Relaxed surfaces of CY3Se2 (P-3m1)

Miller indices refer to the conventional cell with roughly a = 3.8 Å, c = 10.1 Å. A slab's termination, or an adsorbate's site, needn't be the most stable one. Unless it was free, the lattice is the bulk crystal's, which may come from another functional.

A (01-12) slab (5 C, 10 Se and 15 Y atoms), relaxed in r2SCAN+rVV10:
30
Lattice="3.83 0 0 0 12.0012 0 0 0 26.7721" pbc="T T F"
Se 1.915 6.169 7.529
Se 1.915 1.995 7.645
Y 0 4.058 7.873
Y 0 8.566 7.893
C 1.915 10.104 8.167
Y 0 11.844 8.238
Y 1.915 5.952 10.486
Se 0 3.879 10.603
Se 0 8.04 10.606
Y 1.915 10.305 10.561
C 0 0.01 10.666
Y 1.915 1.682 10.832
Y 0 0.159 13.234
Se 1.915 5.75 13.333
C 1.915 1.833 13.386
Y 0 7.834 13.386
Se 1.915 9.918 13.439
Y 0 3.508 13.538
Y 1.915 1.984 15.94
C 0 3.657 16.106
Y 1.915 5.363 16.211
Se 0 7.628 16.166
Se 0 11.789 16.169
Y 1.915 9.716 16.286
Y 0 3.824 18.534
C 1.915 5.564 18.605
Y 0 7.102 18.879
Y 0 11.61 18.899
Se 1.915 1.672 19.127
Se 1.915 9.499 19.243

A (01-13) slab (5 C, 10 Se and 15 Y atoms), relaxed in r2SCAN+rVV10 with the first 11 atoms held:
30
Lattice="3.83 0 0 -1.915 14.1081 0 0 0 26.4657" pbc="T T F"
Y 1.915 10.563 11.304
Se 0 8.535 11.762
Y 1.915 6.374 12.353
C 0 4.679 12.479
Y 1.915 2.984 12.606
Se 0 0.823 13.197
Y 0 12.903 13.655
Se 1.915 10.875 14.113
Y 0 8.713 14.704
C 1.915 7.018 14.831
Y 0 5.323 14.957
Y 1.915 1.631 7.835
C 0 0.055 8.039
Y 0 12.501 8.157
Se 1.915 10.186 8.301
Y 0 8.198 9.045
Se 1.915 6.147 9.179
Y 0 4.095 10.046
C 1.915 2.378 10.134
Y 0 0.665 10.386
Se 0 12.596 10.896
Se 1.915 3.177 15.586
Y 0 1.107 16.126
Se 0 13.192 16.571
Y 1.915 10.918 16.905
C 0 9.363 16.971
Y 1.915 7.655 17.216
Se 0 5.716 18.155
Y 1.915 3.657 18.309
Se 0 1.785 18.861
